Relaxed structures: Ti6Ga2C

In Ti6Ga2C, every Ti atom was replaced by V or Hf. Each began in the structure of Ti6Ga2C, and the atoms and the lattice relaxed within its symmetry.

Ti6Ga2C (P4/mmm), relaxed in PBEsol (VASP):
{"group": "P4/mmm", "cell": {"a": 4.098, "c": 7.894}, "sites": [["C", "1a", 0, 0, 0], ["Ga", "2h", 0.5, 0.5, 0.251], ["Ti", "2e", 0, 0.5, 0.5], ["Ti", "2f", 0, 0.5, 0], ["Ti", "2g", 0, 0, 0.2654]]}

Ti6Ga2C (P4/mmm), relaxed in BEEF-vdW (VASP):
{"group": "P4/mmm", "cell": {"a": 4.144, "c": 8.01}, "sites": [["C", "1a", 0, 0, 0], ["Ga", "2h", 0.5, 0.5, 0.2508], ["Ti", "2e", 0, 0.5, 0.5], ["Ti", "2f", 0, 0.5, 0], ["Ti", "2g", 0, 0, 0.2647]]}

V6Ga2C (P4/mmm), relaxed in PBEsol (VASP):
{"group": "P4/mmm", "cell": {"a": 4.028, "c": 6.907}, "sites": [["C", "1a", 0, 0, 0], ["Ga", "2h", 0.5, 0.5, 0.2529], ["V", "2e", 0, 0.5, 0.5], ["V", "2f", 0, 0.5, 0], ["V", "2g", 0, 0, 0.2865]]}

V6Ga2C (P4/mmm), relaxed in BEEF-vdW (VASP):
{"group": "P4/mmm", "cell": {"a": 4.074, "c": 7.012}, "sites": [["C", "1a", 0, 0, 0], ["Ga", "2h", 0.5, 0.5, 0.2534], ["V", "2e", 0, 0.5, 0.5], ["V", "2f", 0, 0.5, 0], ["V", "2g", 0, 0, 0.2853]]}

Hf6Ga2C (P4/mmm), relaxed in PBEsol (VASP):
{"group": "P4/mmm", "cell": {"a": 4.387, "c": 8.479}, "sites": [["C", "1a", 0, 0, 0], ["Ga", "2h", 0.5, 0.5, 0.2508], ["Hf", "2e", 0, 0.5, 0.5], ["Hf", "2f", 0, 0.5, 0], ["Hf", "2g", 0, 0, 0.2629]]}

Hf6Ga2C (P4/mmm), relaxed in BEEF-vdW (VASP):
{"group": "P4/mmm", "cell": {"a": 4.437, "c": 8.615}, "sites": [["C", "1a", 0, 0, 0], ["Ga", "2h", 0.5, 0.5, 0.2507], ["Hf", "2e", 0, 0.5, 0.5], ["Hf", "2f", 0, 0.5, 0], ["Hf", "2g", 0, 0, 0.2618]]}

Hf6Ga2C (P4/mmm), held on the lattice of Ti6Ga2C, relaxed in r2SCAN (VASP):
{"group": "P4/mmm", "cell": {"a": 4.132, "c": 7.987}, "sites": [["C", "1a", 0, 0, 0], ["Ga", "2h", 0.5, 0.5, 0.2506], ["Hf", "2e", 0, 0.5, 0.5], ["Hf", "2f", 0, 0.5, 0], ["Hf", "2g", 0, 0, 0.2676]]}

Hf6Ga2C (P4/mmm), held on the lattice of Ti6Ga2C, relaxed in PBEsol (VASP):
{"group": "P4/mmm", "cell": {"a": 4.098, "c": 7.894}, "sites": [["C", "1a", 0, 0, 0], ["Ga", "2h", 0.5, 0.5, 0.2502], ["Hf", "2e", 0, 0.5, 0.5], ["Hf", "2f", 0, 0.5, 0], ["Hf", "2g", 0, 0, 0.2684]]}

Hf6Ga2C (P4/mmm), held on the lattice of Ti6Ga2C, relaxed in BEEF-vdW (VASP):
{"group": "P4/mmm", "cell": {"a": 4.144, "c": 8.01}, "sites": [["C", "1a", 0, 0, 0], ["Ga", "2h", 0.5, 0.5, 0.2502], ["Hf", "2e", 0, 0.5, 0.5], ["Hf", "2f", 0, 0.5, 0], ["Hf", "2g", 0, 0, 0.2669]]}
